Relaxed structures from a DFT study of Sb on Al's site in ScAl7N8 (Cm)

They can include metastable forms and reference structures, such as a clean host or a free molecule. Learned potentials proposed many of the starting structures, and made any amorphous part.

A periodic cell (Al55N64SbSc8, charge +2), relaxed in r2SCAN:
128
Lattice="-10.0372 -6.3218 -0.0035 10.0372 -6.3218 0.0035 0.0141 -6.3218 10.9645" pbc="T T T"
N -2.945 -9.486 0.002
Al 0.036 -9.476 0.021
N 1.987 -9.469 0.014
Sb -5.023 -6.326 0.018
N -2.983 -6.322 0.012
Al 5.061 -6.322 0.033
N 7.014 -6.322 0.018
N -2.946 -3.158 0.002
Al 0.036 -3.167 0.02
N 1.987 -3.174 0.013
Al -2.448 -11.062 0.951
N -0.562 -10.967 0.987
Al 2.468 -11.041 0.964
Al -2.419 -7.973 0.98
N -0.566 -7.987 0.99
Al -7.57 -7.924 0.96
N -5.645 -7.886 1.039
Al 2.556 -7.877 0.955
Al 7.588 -7.904 0.955
N 4.439 -7.796 1.004
N -5.644 -4.76 1.038
Al 2.556 -4.766 0.955
N 4.44 -4.847 1.003
Al -2.418 -4.67 0.979
N -0.565 -4.655 0.99
N -0.562 -1.676 0.986
Al -4.973 -11.092 2.757
N -3.067 -11.077 2.754
Al 5.07 -11.061 2.822
Al 0.024 -11.042 2.761
N 1.935 -11.046 2.769
Al -10.013 -7.922 2.757
N -8.102 -7.92 2.764
Al -4.967 -7.906 2.818
N -3.076 -7.889 2.753
Al 0.046 -7.918 2.759
N 1.95 -7.915 2.76
Al 5.064 -7.874 2.761
N 6.971 -7.889 2.758
N -3.076 -4.754 2.752
Al 0.047 -4.724 2.759
N 1.95 -4.728 2.76
N -0.626 -9.476 3.544
N -5.637 -6.322 3.53
N -0.626 -3.166 3.544
Al 2.507 -12.644 3.647
Al 2.515 -6.322 3.648
N 4.398 -6.322 3.552
Al -2.43 -12.644 3.66
N -0.515 -12.643 3.666
Al -7.459 -9.489 3.665
N -5.538 -9.492 3.664
Al -2.502 -9.492 3.651
Al 2.578 -9.476 3.668
N 4.499 -9.473 3.667
Al 7.536 -9.474 3.654
Al -2.427 -6.321 3.666
N -0.517 -6.321 3.66
N -2.941 -12.644 5.481
Al 0.049 -12.643 5.513
N 2.004 -12.643 5.498
Sc 5.01 -12.644 5.489
N -7.966 -9.48 5.481
Al -4.975 -9.483 5.508
N -3.025 -9.483 5.5
Sc -0.001 -9.483 5.481
N 2.071 -9.485 5.484
Al 5.063 -9.482 5.511
N 7.012 -9.482 5.503
Sc 10.037 -9.482 5.484
N -2.955 -6.322 5.479
Al 0.041 -6.321 5.511
N 1.994 -6.322 5.501
Sc 5.027 -6.322 5.479
Al -2.447 -14.21 6.414
Al 2.565 -14.238 6.428
Al -2.448 -11.077 6.414
Al 7.578 -11.08 6.43
Al -7.485 -11.045 6.415
Al 2.565 -11.048 6.428
Al -2.459 -7.885 6.426
Al 2.552 -7.92 6.419
N -0.569 -14.128 6.475
N -0.57 -11.158 6.474
N -5.601 -10.969 6.457
N 4.45 -10.965 6.473
N -5.587 -8 6.47
N 4.437 -7.996 6.461
N -0.578 -7.808 6.467
N -0.578 -4.834 6.467
N -3.069 -14.238 8.239
Al 0.057 -14.208 8.226
N 1.959 -14.207 8.24
N -8.097 -11.067 8.23
N -3.069 -11.05 8.239
Al 0.056 -11.079 8.226
N 1.958 -11.08 8.239
Al 5.066 -11.056 8.226
Al -4.959 -10.984 8.177
N 6.972 -11.047 8.246
Al 5.079 -7.982 8.181
Al -4.971 -7.91 8.223
N -3.065 -7.918 8.242
Al 0.027 -7.891 8.222
N 1.939 -7.899 8.233
Al 0.028 -4.752 8.223
N -0.599 -12.644 9.032
N -5.629 -9.481 9.034
N 4.408 -9.485 9.037
N -0.602 -6.322 9.032
Al -2.415 -15.81 9.136
N -0.506 -15.799 9.145
Al 2.517 -15.797 9.12
Al -7.533 -12.644 9.094
N -5.571 -12.644 9.052
Al -2.451 -12.644 9.054
Al 2.604 -12.643 9.137
Al 7.546 -12.644 9.125
Al -2.415 -9.478 9.136
N -0.506 -9.488 9.145
Al 2.517 -9.49 9.12
N 4.521 -12.644 9.152
Sc 5.044 -15.737 10.957
Sc -10.019 -12.643 10.959
N -7.9 -12.643 10.959
Sc 0.047 -12.643 10.961
N 2.099 -12.643 10.962
Sc 5.045 -9.549 10.956

A periodic cell (Al55N64SbSc8), relaxed in r2SCAN:
128
Lattice="-10.0372 -6.3218 -0.0035 10.0372 -6.3218 0.0035 0.0141 -6.3218 10.9645" pbc="T T T"
N -2.945 -9.464 0.022
Al 0.06 -9.502 0.024
N 1.99 -9.49 0.004
Sc 5.011 -9.476 0.017
Sc -0.112 -6.321 0.015
N 2.047 -6.322 0.006
Al 5.037 -6.322 0.035
N 6.999 -6.321 0.025
N -2.946 -3.179 0.021
N 1.988 -3.156 0.003
Sc 5.012 -3.168 0.017
Al 0.058 -3.142 0.024
N -2.38 -6.32 0.053
Al 2.525 -7.879 0.945
Al 2.525 -4.765 0.944
Al 2.46 -11.065 0.962
Al -2.469 -11.048 0.953
N -0.582 -10.981 0.995
N -0.457 -8.068 1.041
Al -7.582 -7.905 0.961
Al -2.318 -7.945 0.978
Al 7.568 -7.917 0.956
N 4.428 -7.809 0.993
N 4.427 -4.835 0.992
Al -2.318 -4.698 0.978
N -0.458 -4.575 1.042
N -0.582 -1.662 0.995
N -5.727 -7.889 1.086
N -5.719 -4.765 1.077
N -3.071 -7.887 2.747
N -3.07 -4.757 2.747
Al -4.991 -11.08 2.75
N -3.08 -11.075 2.762
N 1.908 -11.052 2.778
Al 0.007 -11.046 2.767
N -8.132 -7.914 2.776
Al -4.978 -7.894 2.793
Al 0.081 -7.934 2.784
N 1.977 -7.92 2.783
Al 5.047 -7.885 2.754
N 6.957 -7.89 2.765
Al -4.977 -4.752 2.79
Al 0.081 -4.708 2.784
N 1.977 -4.724 2.783
Al 0.006 -1.596 2.768
Al 2.498 -12.644 3.649
N -0.632 -9.484 3.566
N -5.645 -6.322 3.553
N 4.41 -6.322 3.555
N -0.633 -3.16 3.567
Al -2.449 -12.643 3.668
N -0.538 -12.643 3.677
Al -7.449 -9.475 3.665
N -5.532 -9.48 3.672
Al -2.509 -9.483 3.651
Al 2.588 -9.491 3.667
N 4.506 -9.487 3.672
Al 7.527 -9.482 3.655
Al -2.422 -6.322 3.656
N -0.504 -6.322 3.666
Al 2.53 -6.322 3.656
N -2.954 -12.643 5.493
Al 0.036 -12.643 5.519
N 1.994 -12.644 5.506
Sc 5.016 -12.643 5.495
N -7.966 -9.474 5.479
Al -4.975 -9.473 5.506
N -3.03 -9.485 5.506
Sc 0 -9.481 5.489
N 2.072 -9.491 5.481
Al 5.062 -9.492 5.508
N 7.006 -9.48 5.509
Sc 10.038 -9.484 5.493
N -2.954 -6.321 5.478
Al 0.033 -6.321 5.518
N 1.99 -6.321 5.507
Sc 5.013 -6.321 5.492
Al -2.46 -14.206 6.437
Al 2.567 -14.239 6.43
Al -2.459 -11.08 6.438
Al 7.564 -11.076 6.433
Al -7.487 -11.041 6.421
Al 2.567 -11.048 6.43
N -5.605 -10.946 6.435
N 4.432 -8.019 6.438
Al -2.473 -7.888 6.43
Al 2.55 -7.924 6.424
N -0.578 -14.136 6.47
N -0.578 -11.151 6.47
N 4.45 -10.97 6.48
N -5.587 -7.995 6.476
N -0.597 -7.807 6.466
N -0.597 -4.836 6.466
Al 0.079 -14.216 8.217
N 1.977 -14.222 8.236
Al 0.079 -11.072 8.217
N 1.976 -11.066 8.235
Al 10.037 -11.066 8.226
N -8.145 -11.049 8.215
Al -4.993 -11.032 8.178
Al 5.049 -11.043 8.244
Al -4.988 -7.921 8.24
N -3.078 -7.925 8.248
Al -0.001 -7.899 8.223
N 1.892 -7.917 8.217
Al 5.044 -7.933 8.181
N -3.078 -14.213 8.257
N -3.078 -11.073 8.258
N 6.959 -11.04 8.252
N -5.728 -12.642 8.879
N -0.509 -12.644 8.961
N -5.631 -9.499 9.037
N 4.405 -9.466 9.041
N -0.633 -6.322 9.018
Al 2.518 -15.814 9.12
Al -7.574 -12.644 9.066
Al -2.369 -12.643 9.122
Al 7.519 -12.643 9.13
N -0.523 -9.493 9.149
Al 2.517 -9.474 9.12
Al -2.436 -15.788 9.154
N -0.522 -15.794 9.15
Al 2.569 -12.644 9.158
N 4.502 -12.643 9.154
Al -2.436 -9.499 9.153
Sb -4.935 -12.654 10.913
N -7.971 -12.645 10.942
Sc 10.016 -12.644 10.958

A periodic cell (Al55N64SbSc8, charge -4), relaxed in r2SCAN:
128
Lattice="-10.0372 -6.3218 -0.0035 10.0372 -6.3218 0.0035 0.0141 -6.3218 10.9645" pbc="T T T"
N -2.885 -9.484 0
Al -0.007 -9.482 0.005
Sc -5.015 -9.287 0.004
Al 5.043 -6.323 0.024
N 7.013 -6.322 0.003
Sc -5.008 -3.356 0.002
N -2.878 -3.154 -0.002
Al -0.011 -3.162 0.005
Sb -4.529 -6.303 0.098
Al -2.489 -11.047 0.932
Al -2.378 -7.924 0.948
Al 2.582 -7.918 0.903
Al 7.55 -7.917 0.936
N 4.479 -7.829 0.948
N 4.48 -4.818 0.946
Al -2.388 -4.724 0.945
Al 2.583 -4.724 0.904
N -0.596 -10.988 0.985
Al 2.37 -11.039 0.959
N -0.493 -8.046 1.038
Al -7.666 -7.93 0.957
N -0.5 -4.599 1.037
N -0.595 -1.654 0.986
N 4.057 -10.748 1.296
N -5.986 -8.248 1.311
Al -5.002 -11.054 2.732
Al 5.036 -7.911 2.735
Al -4.972 -7.848 2.715
Al -4.971 -4.8 2.71
N -3.08 -11.066 2.75
Al -0.051 -11.058 2.771
N 1.804 -11.073 2.815
N -8.235 -7.89 2.814
N -3.034 -7.884 2.771
Al 0.1 -7.937 2.757
N 2.004 -7.93 2.756
N 6.958 -7.899 2.754
Al 9.986 -7.905 2.775
N -3.033 -4.758 2.775
Al 0.098 -4.705 2.755
N 2.003 -4.713 2.755
Al 2.478 -12.643 3.624
Al -2.513 -9.47 3.64
N -0.639 -9.472 3.554
Al 2.634 -9.534 3.614
Al 7.526 -9.495 3.643
Al -7.399 -9.43 3.609
N -5.67 -6.323 3.562
Al -2.388 -6.321 3.648
Al 2.569 -6.321 3.634
N 4.447 -6.322 3.579
N -0.638 -3.17 3.555
Al -2.522 -12.643 3.671
N -0.619 -12.642 3.68
N -5.486 -9.464 3.701
N 4.547 -9.505 3.695
N -0.46 -6.321 3.665
N -3.004 -12.643 5.497
Al 0.028 -12.644 5.489
N 1.976 -12.644 5.497
N -7.95 -9.472 5.453
N -2.999 -9.462 5.493
Sc 0.026 -9.475 5.46
N 2.085 -9.494 5.456
Al 5.092 -9.541 5.478
N 7.036 -9.503 5.495
Al -4.944 -9.426 5.481
Sc -4.993 -6.322 5.458
N -2.922 -6.322 5.47
Al 0.087 -6.321 5.51
N 2.046 -6.321 5.504
Sc 0.029 -3.169 5.46
Sc -5.107 -12.643 5.61
Al -2.476 -14.218 6.403
Al 2.579 -14.236 6.404
N -0.585 -14.143 6.425
Al -2.475 -11.069 6.404
N -0.585 -11.145 6.424
Al 2.579 -11.051 6.403
Al 7.585 -11.081 6.42
Al -7.426 -11.023 6.444
N -5.566 -10.833 6.406
N 4.47 -8.134 6.402
Al -2.452 -7.883 6.417
Al 2.609 -7.941 6.446
N -0.579 -7.8 6.446
N -0.579 -4.842 6.446
N 4.457 -11.008 6.469
N -5.579 -7.957 6.467
N -3.059 -14.237 8.205
Al 0.074 -14.22 8.176
N 1.969 -14.217 8.204
Al -5 -11.051 8.197
N -3.055 -11.051 8.204
Al 0.074 -11.068 8.175
N 1.969 -11.072 8.203
N -8.176 -11.026 8.202
Al 5.033 -11.035 8.244
N 6.954 -11.044 8.23
Al -5.004 -7.931 8.241
N -3.083 -7.921 8.226
Al -0.001 -7.901 8.208
N 1.86 -7.94 8.203
Al 5.034 -7.92 8.192
Al -0.001 -4.743 8.209
N -5.845 -12.646 8.349
N -0.498 -12.644 8.896
Al -7.511 -12.645 9.02
Al -2.382 -12.645 9.038
N -5.666 -9.488 9.016
N 4.369 -9.477 9.018
N -0.656 -6.322 8.987
Al -2.447 -15.785 9.136
N -0.545 -15.789 9.11
Al 2.498 -15.812 9.114
Al 2.569 -12.644 9.142
N 4.5 -12.644 9.134
Al 7.504 -12.644 9.115
Al -2.445 -9.501 9.134
N -0.543 -9.498 9.108
Al 2.496 -9.477 9.113
N 1.899 -15.783 10.918
N -2.278 -12.652 10.895
N -8.007 -12.646 10.904
Sc -0.1 -12.644 10.943
Sc 10.004 -12.644 10.932
N 1.896 -9.506 10.916
N 2.076 -12.644 10.958

A periodic cell (Al55N64SbSc8, charge -3, atomic moments summing to 0.5 μB), relaxed in r2SCAN:
128
Lattice="-10.0372 -6.3218 -0.0035 10.0372 -6.3218 0.0035 0.0141 -6.3218 10.9645" pbc="T T T"
N -2.905 -9.473 0.007
Al 0.025 -9.5 0.014
Sc -5.024 -9.308 0.002
Sc -0.131 -6.322 0.003
N 2.042 -6.322 0.003
Al 5.034 -6.321 0.023
N 7.003 -6.322 0.006
Sc -5.025 -3.334 0.002
N -2.905 -3.171 0.007
Al 0.024 -3.143 0.015
N -2.367 -6.323 0.068
Al -2.492 -11.045 0.93
Al 2.567 -7.91 0.913
Al 7.544 -7.92 0.934
N 4.462 -7.825 0.946
N 4.461 -4.817 0.945
Al 2.567 -4.734 0.913
Al 2.442 -11.053 0.985
N -0.602 -10.986 0.993
N -0.477 -8.064 1.037
Al -7.594 -7.911 0.981
Al -2.349 -7.948 0.969
Al -2.35 -4.697 0.968
N -0.478 -4.579 1.037
N -0.602 -1.656 0.993
N -5.873 -8.141 1.296
N -5.877 -4.495 1.299
N -3.088 -11.068 2.746
N -3.075 -7.879 2.749
Al 5.03 -7.906 2.722
N -3.076 -4.765 2.749
Al 5.03 -4.737 2.722
Al -0.034 -11.052 2.768
N 1.833 -11.064 2.821
Al 5.036 -11.067 2.81
N -8.204 -7.902 2.817
Al -5.001 -7.897 2.807
Al 0.089 -7.938 2.764
N 1.989 -7.927 2.765
N 6.949 -7.898 2.75
Al 10.004 -7.913 2.772
Al 0.089 -4.706 2.764
N 1.989 -4.717 2.766
N 4.425 -6.321 3.544
Al 2.486 -12.644 3.644
Al -7.424 -9.453 3.64
Al -2.528 -9.472 3.635
N -0.651 -9.472 3.557
Al 2.615 -9.513 3.642
Al 7.509 -9.494 3.639
N -5.655 -6.321 3.598
Al -2.421 -6.322 3.643
Al 2.549 -6.322 3.64
N -0.651 -3.171 3.558
Al -2.493 -12.644 3.651
N -0.591 -12.643 3.673
N -5.514 -9.499 3.729
N 4.525 -9.465 3.734
N -0.491 -6.322 3.66
N -2.969 -12.644 5.475
Al 0.037 -12.644 5.492
N 1.984 -12.643 5.509
Sc 5.025 -12.643 5.508
N -7.963 -9.478 5.471
Al -4.965 -9.47 5.517
N -3.019 -9.468 5.488
Sc 0.014 -9.474 5.468
N 2.074 -9.487 5.474
Al 5.073 -9.495 5.521
N 7.019 -9.497 5.492
N -2.942 -6.322 5.471
Al 0.053 -6.322 5.511
N 2.011 -6.322 5.503
Sc 4.987 -6.322 5.512
Sc 0.013 -3.17 5.469
Al -2.453 -14.217 6.395
Al 2.562 -14.24 6.424
N -0.57 -14.138 6.434
Al -2.453 -11.07 6.395
N -0.57 -11.149 6.434
Al 7.567 -11.078 6.425
Al -7.458 -11.035 6.434
Al 2.562 -11.047 6.424
N -5.587 -10.919 6.429
N 4.451 -8.046 6.432
Al -2.471 -7.887 6.422
Al 2.58 -7.931 6.438
N 4.444 -10.977 6.481
N -5.594 -7.987 6.477
N -0.597 -7.804 6.453
N -0.597 -4.84 6.453
N -3.038 -14.256 8.177
Al 0.051 -14.214 8.199
N 1.947 -14.214 8.222
Al 0.051 -11.073 8.199
N 1.947 -11.073 8.222
Al 10.029 -11.067 8.218
N -8.175 -11.041 8.203
Al -4.983 -11.036 8.206
N -3.038 -11.032 8.177
N 6.948 -11.047 8.238
Al -5.009 -7.93 8.25
N -3.089 -7.919 8.234
Al -0.009 -7.898 8.215
N 1.862 -7.925 8.207
Al 5.054 -7.929 8.211
Al 5.028 -11.035 8.253
N -5.812 -12.643 8.611
N -0.545 -12.643 8.942
N -5.677 -9.487 9.004
N 4.36 -9.479 9.008
N -0.65 -6.322 9.005
Al -2.446 -15.787 9.137
N -0.539 -15.797 9.128
Al 2.494 -15.814 9.115
Al -7.568 -12.644 9.062
Al -2.429 -12.644 9.086
N 4.487 -12.643 9.136
Al 7.507 -12.644 9.12
Al -2.446 -9.501 9.137
N -0.539 -9.49 9.129
Al 2.494 -9.474 9.115
Al 2.556 -12.643 9.152
Sb -4.659 -12.646 10.577
N 1.94 -15.807 10.94
N -7.998 -12.644 10.94
N 1.94 -9.481 10.941
Sc 10.01 -12.643 10.953

A periodic cell (Al55N64SbSc8, charge -1, atomic moments summing to 0.5 μB), relaxed in r2SCAN:
128
Lattice="-10.0372 -6.3218 -0.0035 10.0372 -6.3218 0.0035 0.0141 -6.3218 10.9645" pbc="T T T"
N -2.944 -9.471 0.021
Al 0.04 -9.507 0.027
N 1.966 -9.497 0.004
Sc -5.039 -9.379 0.011
Sc -0.126 -6.322 0.017
N 2.035 -6.322 0.009
Al 5.021 -6.321 0.034
N 6.988 -6.322 0.02
Sc -5.039 -3.263 0.012
N -2.945 -3.173 0.021
Al 0.039 -3.137 0.027
N 1.965 -3.147 0.004
N -2.403 -6.322 0.055
Al -2.494 -11.048 0.949
Al 2.534 -7.891 0.934
Al 2.533 -4.752 0.934
Al 2.45 -11.082 0.97
N -0.604 -10.983 0.999
N -0.476 -8.067 1.04
Al -7.587 -7.884 0.967
Al -2.342 -7.949 0.974
Al 7.543 -7.918 0.952
N 4.435 -7.836 0.969
N 4.434 -4.806 0.968
Al -2.343 -4.695 0.974
N -0.477 -4.576 1.04
N -0.605 -1.66 0.999
N -5.766 -7.853 1.141
N -5.766 -4.79 1.141
N -3.085 -7.882 2.75
Al 5.029 -7.894 2.738
N -3.085 -4.762 2.75
Al 5.029 -4.749 2.738
N -3.097 -11.072 2.761
N 1.874 -11.058 2.792
Al -0.018 -11.049 2.769
N -8.164 -7.908 2.788
Al -5.003 -7.877 2.798
Al 0.071 -7.936 2.778
N 1.969 -7.923 2.776
N 6.941 -7.893 2.765
Al 10.018 -7.916 2.773
Al -5.003 -4.767 2.798
Al 0.071 -4.708 2.779
N 1.968 -4.72 2.776
N 4.401 -6.322 3.543
Al -2.53 -9.478 3.647
N -0.652 -9.48 3.564
N -5.663 -6.322 3.602
Al 2.522 -6.322 3.647
N -0.652 -3.164 3.565
Al -2.477 -12.643 3.666
N -0.568 -12.643 3.679
Al 2.482 -12.644 3.66
Al -7.459 -9.467 3.659
N -5.544 -9.478 3.676
Al 2.578 -9.499 3.662
N 4.494 -9.488 3.679
Al 7.507 -9.487 3.651
Al -2.433 -6.322 3.654
N -0.511 -6.322 3.664
N -2.979 -12.644 5.488
Al 0.015 -12.644 5.516
N 1.968 -12.644 5.514
Sc 5.011 -12.643 5.52
N -7.982 -9.474 5.477
Al -4.991 -9.468 5.503
N -3.045 -9.48 5.502
Sc -0.014 -9.482 5.485
N 2.055 -9.492 5.48
Al 5.046 -9.498 5.506
N 6.993 -9.485 5.505
Sc 10.024 -9.483 5.489
N -2.958 -6.322 5.478
Al 0.024 -6.322 5.516
N 1.984 -6.322 5.503
Sc 4.984 -6.322 5.495
Al -2.479 -14.208 6.427
Al 2.549 -14.239 6.433
Al -2.479 -11.079 6.427
Al 7.552 -11.076 6.432
Al -7.494 -11.038 6.424
Al 2.549 -11.048 6.432
N -5.615 -10.934 6.427
N 4.423 -8.031 6.43
Al -2.486 -7.889 6.429
Al 2.543 -7.928 6.427
N -0.597 -14.137 6.465
N -0.597 -11.151 6.465
N 4.429 -10.969 6.486
N -5.608 -7.996 6.482
N -0.611 -7.808 6.461
N -0.611 -4.836 6.461
N -3.085 -14.218 8.239
Al 0.056 -14.217 8.215
N 1.95 -14.22 8.236
N -3.085 -11.069 8.24
Al 0.056 -11.07 8.214
N 1.95 -11.068 8.236
Al 10.017 -11.065 8.224
N -8.174 -11.042 8.207
Al -5.013 -11.028 8.187
N 6.942 -11.039 8.248
Al -5.01 -7.926 8.25
N -3.096 -7.927 8.245
Al -0.021 -7.9 8.221
N 1.863 -7.924 8.21
Al 5.025 -7.937 8.19
Al 5.027 -11.039 8.253
N -5.784 -12.643 8.759
N -0.529 -12.644 8.963
N -5.665 -9.492 9.028
N 4.372 -9.473 9.031
N -0.655 -6.322 9.011
N -0.542 -15.793 9.148
Al 2.495 -15.815 9.122
Al -7.599 -12.644 9.054
Al -2.39 -12.644 9.11
N 4.483 -12.643 9.149
Al 7.498 -12.644 9.127
N -0.542 -9.494 9.148
Al 2.495 -9.473 9.122
Al -2.456 -15.786 9.155
Al 2.552 -12.644 9.158
Al -2.456 -9.502 9.155
Sb -4.856 -12.644 10.765
N -8.012 -12.644 10.926
Sc 9.991 -12.644 10.956

A periodic cell (Al55N64SbSc8, charge +1, atomic moments summing to 0.7 μB), relaxed in r2SCAN:
128
Lattice="-10.0372 -6.3218 -0.0035 10.0372 -6.3218 0.0035 0.0141 -6.3218 10.9645" pbc="T T T"
N -2.949 -9.478 0.013
Al 0.049 -9.492 0.022
N 1.992 -9.483 0.008
Sc 5.017 -9.451 0.001
N -2.717 -6.321 0.05
Sc -0.043 -6.322 0.006
N 2.045 -6.322 0.001
Al 5.049 -6.322 0.031
N 7.003 -6.322 0.018
N -2.949 -3.165 0.013
Al 0.049 -3.152 0.021
N 1.991 -3.162 0.008
Sc 5.017 -3.192 0.002
Al 2.538 -7.879 0.947
Al 2.538 -4.764 0.947
Al -2.461 -11.058 0.95
Al 2.478 -11.062 0.958
N -0.575 -10.975 0.988
Al -2.374 -7.969 0.989
N -0.517 -8.026 1.012
Al -7.561 -7.906 0.956
Al 7.576 -7.907 0.953
N 4.429 -7.802 0.993
N 4.429 -4.841 0.992
Al -2.374 -4.674 0.988
N -0.518 -4.617 1.013
N -0.575 -1.669 0.988
N -5.67 -7.878 1.066
N -5.667 -4.77 1.062
Al -4.985 -11.085 2.749
N -3.077 -11.076 2.756
N 1.924 -11.052 2.767
Al 5.067 -11.069 2.809
Al 0.017 -11.046 2.76
Al -10.02 -7.919 2.756
N -8.114 -7.914 2.764
Al -4.971 -7.897 2.807
N -3.071 -7.891 2.758
Al 0.062 -7.927 2.771
N 1.961 -7.919 2.767
Al 5.052 -7.879 2.753
N 6.961 -7.889 2.76
N -3.071 -4.752 2.758
Al 0.062 -4.717 2.771
N 1.96 -4.725 2.768
N -5.64 -6.322 3.547
N 4.399 -6.322 3.548
Al 2.504 -12.644 3.648
N -0.628 -9.482 3.552
Al 2.518 -6.322 3.648
N -0.628 -3.161 3.552
Al -2.44 -12.643 3.66
N -0.526 -12.644 3.669
Al -7.455 -9.479 3.661
N -5.537 -9.486 3.664
Al -2.506 -9.491 3.653
Al 2.582 -9.487 3.663
N 4.501 -9.48 3.666
Al 7.532 -9.474 3.657
Al -2.427 -6.322 3.664
N -0.513 -6.322 3.661
N -2.951 -12.643 5.482
Al 0.039 -12.644 5.514
N 1.994 -12.643 5.501
Sc 5.013 -12.643 5.495
N -7.972 -9.475 5.475
Al -4.978 -9.474 5.501
N -3.029 -9.482 5.503
Sc -0.004 -9.485 5.484
N 2.066 -9.491 5.477
Al 5.06 -9.491 5.504
N 7.008 -9.482 5.506
Sc 10.033 -9.48 5.488
N -2.955 -6.322 5.48
Al 0.034 -6.321 5.513
N 1.988 -6.322 5.5
Sc 5.014 -6.321 5.48
Al -2.458 -14.207 6.422
Al 2.562 -14.238 6.426
Al -2.458 -11.079 6.423
Al 7.569 -11.078 6.433
Al -7.489 -11.041 6.411
N -5.607 -10.952 6.431
Al 2.562 -11.049 6.426
N 4.43 -8.013 6.435
Al -2.468 -7.886 6.429
Al 2.548 -7.924 6.414
N -0.579 -14.13 6.474
N -0.578 -11.157 6.473
N 4.445 -10.969 6.476
N -5.592 -7.996 6.473
N -0.59 -7.809 6.465
N -0.59 -4.834 6.464
N -3.078 -14.227 8.244
Al 0.062 -14.213 8.222
N 1.961 -14.213 8.236
N -8.128 -11.055 8.214
N -3.078 -11.06 8.245
Al 0.062 -11.074 8.222
N 1.961 -11.075 8.236
Al -4.984 -11.005 8.163
Al 5.053 -11.049 8.235
N 6.962 -11.042 8.249
Al 5.053 -7.959 8.167
Al -4.984 -7.916 8.231
N -3.075 -7.923 8.246
Al 0.011 -7.895 8.221
N 1.91 -7.911 8.217
Al 0.01 -4.748 8.221
N -5.671 -12.642 8.896
N -0.565 -12.644 9.003
N -5.635 -9.49 9.031
N 4.402 -9.475 9.035
N -0.62 -6.322 9.024
Al -2.429 -15.798 9.145
N -0.518 -15.796 9.148
Al 2.514 -15.806 9.116
Al -7.556 -12.644 9.068
Al -2.419 -12.643 9.079
Al 2.581 -12.644 9.146
Al 7.53 -12.643 9.125
Al -2.429 -9.488 9.145
N -0.517 -9.491 9.148
Al 2.514 -9.481 9.115
N 4.504 -12.643 9.153
N -7.935 -12.645 10.94
Sb -4.941 -12.648 10.923
Sc 10.037 -12.644 10.96

A periodic cell (Al55N64SbSc8, charge -2), relaxed in r2SCAN:
128
Lattice="-10.0372 -6.3218 -0.0035 10.0372 -6.3218 0.0035 0.0141 -6.3218 10.9645" pbc="T T T"
N -2.915 -9.489 0.012
Al 0.027 -9.499 0.022
N -2.404 -6.33 0.034
Sc -0.111 -6.324 0.013
N 2.046 -6.316 0.011
Al 5.032 -6.311 0.035
N 6.999 -6.324 0.018
Sc -5.046 -3.328 0.037
N -2.926 -3.183 0.024
Al 0.042 -3.138 0.033
N 1.972 -3.13 0.013
Al -2.488 -11.054 0.944
Al 2.568 -7.904 0.926
Al 7.543 -7.926 0.945
Al 2.555 -4.743 0.929
N -0.601 -10.983 1.003
Al 2.431 -11.028 1.005
N -0.482 -8.059 1.043
Al -2.341 -7.957 0.961
Al -7.576 -7.85 0.969
N 4.461 -7.813 0.958
N 4.45 -4.787 0.962
Al -2.356 -4.709 0.968
N -0.479 -4.585 1.038
N -0.598 -1.656 0.997
N -5.76 -7.807 1.149
N 4.146 -10.793 1.341
N -3.084 -7.878 2.742
Al 5.03 -7.9 2.734
Al 5.032 -4.742 2.731
N -3.091 -11.071 2.758
N 1.825 -11.057 2.837
Al -0.037 -11.049 2.781
Al 5.034 -11.04 2.842
N -8.16 -7.9 2.791
Al 0.085 -7.94 2.775
N 1.984 -7.927 2.772
N 6.948 -7.895 2.76
Al 10.022 -7.911 2.771
Al -5.002 -7.847 2.798
N -3.076 -4.763 2.756
Al 0.08 -4.709 2.773
N 1.979 -4.718 2.774
N 4.415 -6.314 3.548
Al -2.532 -9.473 3.643
N -0.66 -9.471 3.569
Al 7.514 -9.488 3.647
N -5.658 -6.302 3.618
Al 2.538 -6.324 3.644
N -0.641 -3.164 3.56
Al -2.485 -12.647 3.664
N -0.581 -12.649 3.683
Al 2.484 -12.628 3.661
Al -7.453 -9.46 3.655
N -5.538 -9.461 3.665
Al 2.613 -9.506 3.656
Al -2.424 -6.322 3.651
N -0.498 -6.324 3.664
N 4.526 -9.443 3.763
N -2.976 -12.646 5.488
Al 0.026 -12.64 5.511
N 1.974 -12.639 5.52
Sc 5.025 -12.642 5.526
N -7.977 -9.471 5.473
Al -4.988 -9.457 5.491
N -3.043 -9.477 5.499
Sc 0.007 -9.483 5.48
N 2.069 -9.486 5.488
Al 5.072 -9.488 5.548
N 7.023 -9.496 5.507
N -2.943 -6.329 5.477
Al 0.044 -6.33 5.516
N 2.003 -6.327 5.506
Sc 4.982 -6.335 5.513
Sc -0.006 -3.167 5.481
Al -2.458 -14.214 6.411
Al 2.555 -14.235 6.431
Al -2.48 -11.079 6.425
Al 7.567 -11.084 6.433
Al -7.482 -11.035 6.422
Al 2.563 -11.043 6.434
N -5.606 -10.92 6.402
Al -2.475 -7.895 6.432
Al 2.574 -7.932 6.447
N -0.575 -14.136 6.453
N -0.595 -11.148 6.462
N 4.443 -10.976 6.495
N -5.601 -7.993 6.484
N 4.449 -8.038 6.471
N -0.6 -7.813 6.464
N -0.597 -4.846 6.458
Al -4.978 -14.247 8.244
N -3.037 -14.237 8.205
Al 0.068 -14.219 8.207
N 1.959 -14.213 8.232
N -3.083 -11.078 8.242
Al 0.066 -11.068 8.212
N 1.956 -11.065 8.237
N 6.951 -11.05 8.246
Al 10.024 -11.068 8.222
N -8.176 -11.035 8.199
Al -5.02 -11.017 8.168
N -3.089 -7.934 8.246
Al -0.008 -7.902 8.225
N 1.871 -7.916 8.224
Al 5.034 -11.048 8.259
Al -5.009 -7.937 8.26
N -5.785 -12.62 8.683
N -0.512 -12.644 8.956
N -5.673 -9.499 9.021
N 4.373 -9.495 9.025
N -0.649 -6.324 9.011
Al -2.442 -15.791 9.144
N -0.537 -15.796 9.136
Al 2.494 -15.812 9.123
Al -2.369 -12.666 9.087
Al 7.506 -12.651 9.129
Al -7.574 -12.623 9.06
N 4.491 -12.648 9.148
N -0.535 -9.495 9.148
Al 2.505 -9.47 9.127
Al 2.563 -12.642 9.161
Al -2.452 -9.51 9.164
Sb -4.771 -12.793 10.681
N 1.94 -15.794 10.947
N -8.002 -12.61 10.935
Sc -5 -15.652 10.954
Sc 10.002 -12.638 10.957
